Relaxed crystal structures

TlDyCl4 (C2/c), relaxed in r2SCAN+rVV10:
{"group": "C2/c", "cell": {"a": 7.253, "b": 17.889, "c": 6.246, "beta": 108.16}, "sites": [["Tl", "4e", 0, 0.1882, 0.25], ["Dy", "4e", 0, 0.4293, 0.25], ["Cl", "8f", 0.2129, 0.4553, 0.6682], ["Cl", "8f", 0.2396, 0.3296, 0.2061]]}

NaDyCl4 (P-1), relaxed in r2SCAN+rVV10:
{"group": "P-1", "cell": {"a": 6.46, "b": 6.631, "c": 6.905, "alpha": 89.7, "beta": 88.42, "gamma": 79.92}, "sites": [["Na", "2i", 0.2244, 0.19, 0.0436], ["Dy", "2i", 0.2104, 0.7005, 0.4434], ["Cl", "2i", 0.0575, 0.4982, 0.7478], ["Cl", "2i", 0.0901, -0.0026, 0.7132], ["Cl", "2i", 0.3954, 0.7817, 0.1251], ["Cl", "2i", 0.4252, 0.3049, 0.3843]]}

RbDy2Cl7 (Pnma), relaxed in r2SCAN+rVV10:
{"group": "Pnma", "cell": {"a": 12.595, "b": 6.89, "c": 12.582}, "sites": [["Rb", "4c", 0.0488, 0.25, 0.1914], ["Dy", "4c", 0.2339, 0.25, 0.5366], ["Dy", "4c", 0.2496, 0.25, 0.8391], ["Cl", "4c", 0.3992, 0.25, 0.684], ["Cl", "8d", 0.1137, 0.0096, 0.4177], ["Cl", "8d", 0.1285, 0.0095, 0.9575], ["Cl", "8d", 0.1722, 0.0038, 0.6901]]}

DyICl2 (Cmcm), relaxed in r2SCAN+rVV10:
{"group": "Cmcm", "cell": {"a": 3.946, "b": 13.097, "c": 8.543}, "sites": [["Dy", "4c", 0, 0.2406, 0.25], ["I", "4c", 0, 0.5646, 0.25], ["Cl", "8f", 0, 0.1659, 0.5713]]}

CsDy2Cl7 (Pnma), relaxed in r2SCAN+rVV10:
{"group": "Pnma", "cell": {"a": 12.968, "b": 6.937, "c": 12.625}, "sites": [["Cs", "4c", 0.0461, 0.25, 0.1982], ["Dy", "4c", 0.2378, 0.25, 0.5439], ["Dy", "4c", 0.2503, 0.25, 0.8473], ["Cl", "4c", 0.3968, 0.25, 0.6923], ["Cl", "8d", 0.1188, 0.0081, 0.4291], ["Cl", "8d", 0.1302, 0.0095, 0.9628], ["Cl", "8d", 0.1772, 0.0061, 0.6973]]}

Na2DyCl5 (Pnma), relaxed in r2SCAN+rVV10:
{"group": "Pnma", "cell": {"a": 11.848, "b": 8.117, "c": 7.526}, "sites": [["Na", "8d", 0.1748, -0.0002, 0.0332], ["Dy", "4c", 0.0061, 0.25, 0.5838], ["Cl", "4c", 0.0056, 0.25, 0.9444], ["Cl", "4c", 0.1804, 0.25, 0.357], ["Cl", "4c", 0.2874, 0.25, 0.8211], ["Cl", "8d", 0.0878, 0.5452, 0.6653]]}

Tl2DyCl5 (Pnma), relaxed in r2SCAN+rVV10:
{"group": "Pnma", "cell": {"a": 12.572, "b": 8.555, "c": 8.009}, "sites": [["Tl", "8d", 0.1691, 0.0134, 0.0754], ["Dy", "4c", 0.0059, 0.25, 0.574], ["Cl", "4c", 0.0071, 0.25, 0.9123], ["Cl", "4c", 0.1868, 0.25, 0.4045], ["Cl", "4c", 0.2996, 0.25, 0.8526], ["Cl", "8d", 0.0648, 0.5466, 0.6695]]}
